Relaxed crystal structures

RhSbSe (P213), relaxed in r2SCAN+rVV10:
{"group": "P2_13", "cell": {"a": 6.2}, "sites": [["Rh", "4a", 0.2543, 0.2543, 0.2543], ["Sb", "4a", 0.6268, 0.6268, 0.6268], ["Se", "4a", 0.8715, 0.8715, 0.8715]]}

BiRhSe (P213), relaxed in r2SCAN+rVV10:
{"group": "P2_13", "cell": {"a": 6.312}, "sites": [["Rh", "4a", 0.263, 0.263, 0.263], ["Bi", "4a", 0.6206, 0.6206, 0.6206], ["Se", "4a", 0.8721, 0.8721, 0.8721]]}

BiRhTe (P213), relaxed in r2SCAN+rVV10:
{"group": "P2_13", "cell": {"a": 6.537}, "sites": [["Rh", "4a", 0.2562, 0.2562, 0.2562], ["Bi", "4a", 0.6186, 0.6186, 0.6186], ["Te", "4a", 0.8769, 0.8769, 0.8769]]}

LaRhTe (F-43m), relaxed in r2SCAN+rVV10:
{"group": "F-43m", "cell": {"a": 6.71}, "sites": [["La", "4a", 0, 0, 0], ["Rh", "4c", 0.25, 0.25, 0.25], ["Te", "4b", 0.5, 0.5, 0.5]]}

LaRhSe (P213), relaxed in r2SCAN+rVV10:
{"group": "P2_13", "cell": {"a": 6.482}, "sites": [["Rh", "4a", 0.4294, 0.4294, 0.4294], ["La", "4a", 0.076, 0.076, 0.076], ["Se", "4a", 0.8077, 0.8077, 0.8077]]}

RhBiPo (P213), relaxed in r2SCAN+rVV10:
{"group": "P2_13", "cell": {"a": 6.659}, "sites": [["Rh", "4a", 0.2484, 0.2484, 0.2484], ["Bi", "4a", 0.6184, 0.6184, 0.6184], ["Po", "4a", 0.8797, 0.8797, 0.8797]]}

AcRhTe (P213), relaxed in r2SCAN+rVV10:
{"group": "P2_13", "cell": {"a": 6.878}, "sites": [["Rh", "4a", 0.466, 0.466, 0.466], ["Ac", "4a", 0.1226, 0.1226, 0.1226], ["Te", "4a", 0.8357, 0.8357, 0.8357]]}

ThRhAs (F-43m), relaxed in r2SCAN+rVV10:
{"group": "F-43m", "cell": {"a": 6.471}, "sites": [["Th", "4a", 0, 0, 0], ["Rh", "4c", 0.25, 0.25, 0.25], ["As", "4b", 0.5, 0.5, 0.5]]}

AcRhPo (F-43m), relaxed in r2SCAN+rVV10:
{"group": "F-43m", "cell": {"a": 6.999}, "sites": [["Ac", "4a", 0, 0, 0], ["Rh", "4c", 0.25, 0.25, 0.25], ["Po", "4b", 0.5, 0.5, 0.5]]}

BiRhS (P213), relaxed in r2SCAN+rVV10:
{"group": "P2_13", "cell": {"a": 6.157}, "sites": [["Rh", "4a", 0.2709, 0.2709, 0.2709], ["Bi", "4a", 0.6217, 0.6217, 0.6217], ["S", "4a", 0.8685, 0.8685, 0.8685]]}

BaRhBi (P213), relaxed in r2SCAN+rVV10:
{"group": "P2_13", "cell": {"a": 7.158}, "sites": [["Rh", "4a", 0.4209, 0.4209, 0.4209], ["Ba", "4a", 0.1541, 0.1541, 0.1541], ["Bi", "4a", 0.8366, 0.8366, 0.8366]]}
